Relaxed structures: F-43m ZnS(110) on P42/mnm MnF2(100)

3 cells of ZnS(110) on 4 of MnF2(100), with [1-1-2] along [001]; the film is strained by +4.0% and +0.0% in the plane and −1.1% along its normal. The learned potential PET-MAD placed the film on the substrate, for up to three pairs of terminations. DFT then relaxed up to 6 Å on each side of the interface, with the rest of the substrate held and the rest of the film rigid, and the same atoms of each slab alone.

The interface (64 F, 32 Mn, 30 S and 30 Zn atoms), relaxed in r2SCAN+rVV10:
156
Lattice="6.5793 0 0 0 9.6708 0 0 0 51.2" pbc="T T F"
F 0 1.47 6.595
F 3.29 1.47 6.595
F 0 6.305 6.595
F 3.29 6.305 6.595
Mn 1.645 2.418 7.543
Mn 4.934 2.418 7.543
Mn 1.645 7.253 7.543
Mn 4.934 7.253 7.543
F 0 3.366 8.491
F 3.29 3.366 8.491
F 0 8.201 8.491
F 3.29 8.201 8.491
F 1.645 0.948 9.013
F 4.934 0.948 9.013
F 1.645 5.784 9.013
F 4.934 5.784 9.013
Mn 0 0 9.961
Mn 3.29 0 9.961
Mn 0 4.835 9.961
Mn 3.29 4.835 9.961
F 1.645 3.887 10.909
F 4.934 3.887 10.909
F 1.645 8.723 10.909
F 4.934 8.723 10.909
F 0 1.47 11.431
F 3.29 1.47 11.431
F 0 6.305 11.431
F 3.29 6.305 11.431
Mn 1.645 2.418 12.379
Mn 4.934 2.418 12.379
Mn 1.645 7.253 12.379
Mn 4.934 7.253 12.379
F 0 3.366 13.327
F 3.29 3.366 13.327
F 0 8.201 13.327
F 3.29 8.201 13.327
F 1.645 0.948 13.848
F 4.934 0.948 13.848
F 1.645 5.784 13.848
F 4.934 5.784 13.848
Mn 0 0 14.796
Mn 3.29 0 14.796
Mn 0 4.835 14.796
Mn 3.29 4.835 14.796
F 1.645 3.887 15.744
F 4.934 3.887 15.744
F 1.645 8.723 15.744
F 4.934 8.723 15.744
F 0 1.47 16.266
F 3.29 1.47 16.266
F 0 6.305 16.266
F 3.29 6.305 16.266
Mn 1.645 2.418 17.214
Mn 4.934 2.418 17.214
Mn 1.645 7.253 17.214
Mn 4.934 7.253 17.214
F 0 3.366 18.162
F 3.29 3.366 18.162
F 0 8.201 18.162
F 3.29 8.201 18.162
F 1.645 0.948 18.684
F 4.934 0.948 18.684
F 1.645 5.784 18.684
F 4.934 5.784 18.684
Mn 0 0 19.632
Mn 3.29 0 19.632
Mn 0 4.835 19.632
Mn 3.29 4.835 19.632
F 4.947 3.837 20.471
F 1.631 3.888 20.579
F 1.649 8.669 20.552
F 4.933 8.722 20.638
F 0.037 1.465 21.116
F 3.258 1.451 21.117
F 3.303 6.258 21.231
F 6.565 6.286 21.179
Mn 4.94 2.396 21.957
Mn 1.644 2.493 22.133
Mn 1.626 7.265 22.095
Mn 4.961 7.284 22.18
F 3.381 3.562 22.727
F 6.48 3.426 22.982
F 0.05 8.333 23.024
F 3.255 8.215 23.086
F 1.674 0.875 23.412
F 4.89 1.164 23.658
F 5.03 5.834 23.685
F 1.556 5.969 23.799
Mn 3.256 4.863 24.307
Mn 3.34 0.02 24.539
Mn 0.003 0.175 24.525
Mn 0.046 4.646 24.681
F 1.781 3.556 24.81
F 5.033 8.751 25.171
F 4.702 4.165 25.576
F 1.688 0.366 25.81
S 4.891 1.411 27.207
S 0.502 4.775 27.303
S 2.822 7.774 27.285
Zn 5.03 3.678 27.547
Zn 2.831 0.394 27.608
Zn 0.811 6.959 27.839
Zn 5.961 0.696 29.13
Zn 1.637 3.865 29.149
S 1.59 1.498 29.2
S 3.814 4.693 29.223
Zn 3.852 7.057 29.207
S 5.995 7.991 29.282
Zn 2.721 0.677 31.098
S 4.912 1.513 31.084
Zn 4.933 3.878 31.114
S 0.542 4.732 31.072
Zn 0.56 7.11 31.141
S 2.738 7.964 31.092
Zn 6.02 0.678 32.972
S 1.625 1.525 32.971
Zn 1.634 3.902 32.972
S 3.818 4.748 32.971
Zn 3.827 7.125 32.972
S 6.011 7.972 32.971
Zn 2.73 0.678 34.85
S 4.914 1.525 34.849
Zn 4.923 3.902 34.85
S 0.528 4.748 34.849
Zn 0.537 7.125 34.85
S 2.721 7.972 34.849
Zn 6.02 0.678 36.727
S 1.625 1.525 36.726
Zn 1.634 3.902 36.727
S 3.818 4.748 36.726
Zn 3.827 7.125 36.727
S 6.011 7.972 36.726
Zn 2.73 0.678 38.604
S 4.914 1.525 38.603
Zn 4.923 3.902 38.604
S 0.528 4.748 38.603
Zn 0.537 7.125 38.604
S 2.721 7.972 38.603
Zn 6.026 0.672 40.456
S 1.637 1.518 40.495
Zn 1.639 3.896 40.456
S 3.83 4.742 40.495
Zn 3.832 7.119 40.456
S 6.024 7.965 40.495
S 4.918 1.526 42.349
S 0.532 4.75 42.349
S 2.725 7.974 42.349
Zn 2.736 0.681 42.427
Zn 4.929 3.904 42.427
Zn 0.543 7.128 42.427
Zn 6.32 0.433 43.786
Zn 1.934 3.656 43.786
Zn 4.127 6.88 43.786
S 1.68 1.471 44.324
S 3.873 4.695 44.324
S 6.067 7.919 44.324

The strained slab of F-43m ZnS(110) alone (30 S and 30 Zn atoms), relaxed in r2SCAN+rVV10:
60
Lattice="6.5793 0 0 0 9.6708 0 0 0 30.24" pbc="T T F"
S 4.925 1.565 6.587
S 0.54 4.789 6.585
S 2.732 8.012 6.583
Zn 2.987 0.527 7.123
Zn 5.181 3.75 7.122
Zn 0.794 6.972 7.123
Zn 5.981 0.773 8.483
Zn 1.594 3.996 8.483
Zn 3.786 7.22 8.481
S 1.584 1.618 8.564
S 3.776 4.842 8.563
S 5.969 8.066 8.563
S 4.883 1.609 10.417
S 0.497 4.832 10.417
S 2.69 8.056 10.416
Zn 2.693 0.762 10.453
Zn 4.887 3.986 10.453
Zn 0.5 7.21 10.453
Zn 5.975 0.772 12.306
S 1.58 1.619 12.305
Zn 1.589 3.996 12.306
S 3.773 4.843 12.305
Zn 3.782 7.22 12.306
S 5.966 8.066 12.305
Zn 2.685 0.772 14.184
S 4.869 1.619 14.183
Zn 4.878 3.996 14.184
S 0.483 4.843 14.183
Zn 0.492 7.22 14.184
S 2.676 8.066 14.183
Zn 5.975 0.772 16.061
S 1.58 1.619 16.06
Zn 1.589 3.996 16.061
S 3.773 4.843 16.06
Zn 3.782 7.22 16.061
S 5.966 8.066 16.06
Zn 2.685 0.772 17.938
S 4.869 1.619 17.937
Zn 4.878 3.996 17.938
S 0.483 4.843 17.937
Zn 0.492 7.22 17.938
S 2.676 8.066 17.937
Zn 5.981 0.766 19.79
S 1.592 1.612 19.829
Zn 1.594 3.99 19.79
S 3.785 4.836 19.829
Zn 3.787 7.214 19.79
S 5.978 8.06 19.829
S 4.873 1.621 21.683
S 0.487 4.845 21.683
S 2.68 8.068 21.683
Zn 2.691 0.775 21.76
Zn 4.884 3.999 21.76
Zn 0.497 7.222 21.76
Zn 6.275 0.527 23.12
Zn 1.889 3.751 23.12
Zn 4.082 6.974 23.12
S 1.635 1.566 23.658
S 3.828 4.789 23.658
S 6.021 8.013 23.658
